Relaxed crystal structures

Ge3Ir2S3 (R-3), relaxed in r2SCAN:
{"group": "R-3", "cell": {"a": 11.768, "c": 14.482}, "sites": [["Ge", "18f", 0.0168, 0.1781, 0.3399], ["Ge", "18f", 0.0588, 0.6, 0.6027], ["Ir", "6c", 0, 0, 0.2482], ["Ir", "18f", 0.0004, 0.4987, 0.7528], ["S", "18f", 0.0251, 0.1881, 0.8348], ["S", "18f", 0.0508, 0.596, 0.0958]]}

Rh2Sn3S3 (R-3), relaxed in r2SCAN:
{"group": "R-3", "cell": {"a": 12.364, "c": 15.125}, "sites": [["Rh", "6c", 0, 0, 0.2427], ["Rh", "18f", -0.0005, 0.4973, 0.2414], ["Sn", "18f", 0.0157, 0.1774, 0.3394], ["Sn", "18f", 0.0579, 0.6011, 0.6027], ["S", "18f", 0.0191, 0.1824, 0.8337], ["S", "18f", 0.0509, 0.5998, 0.0995]]}

Rh2Ge3S3 (R-3), relaxed in r2SCAN:
{"group": "R-3", "cell": {"a": 11.743, "c": 14.449}, "sites": [["Rh", "6c", 0, 0, 0.2489], ["Rh", "18f", 0.0007, 0.4988, 0.7527], ["Ge", "18f", 0.0173, 0.1801, 0.3392], ["Ge", "18f", 0.0564, 0.599, 0.6018], ["S", "18f", 0.0259, 0.1883, 0.8339], ["S", "18f", 0.0501, 0.5959, 0.0953]]}

Rh2Ge3Se3 (R-3), relaxed in r2SCAN:
{"group": "R-3", "cell": {"a": 12.125, "c": 14.93}, "sites": [["Rh", "6c", 0, 0, 0.2469], ["Rh", "18f", 0.0011, 0.4973, 0.2491], ["Ge", "18f", 0.0106, 0.174, 0.8391], ["Ge", "18f", 0.0587, 0.6036, 0.106], ["Se", "18f", 0.0242, 0.1866, 0.3338], ["Se", "18f", 0.0509, 0.597, 0.5966]]}
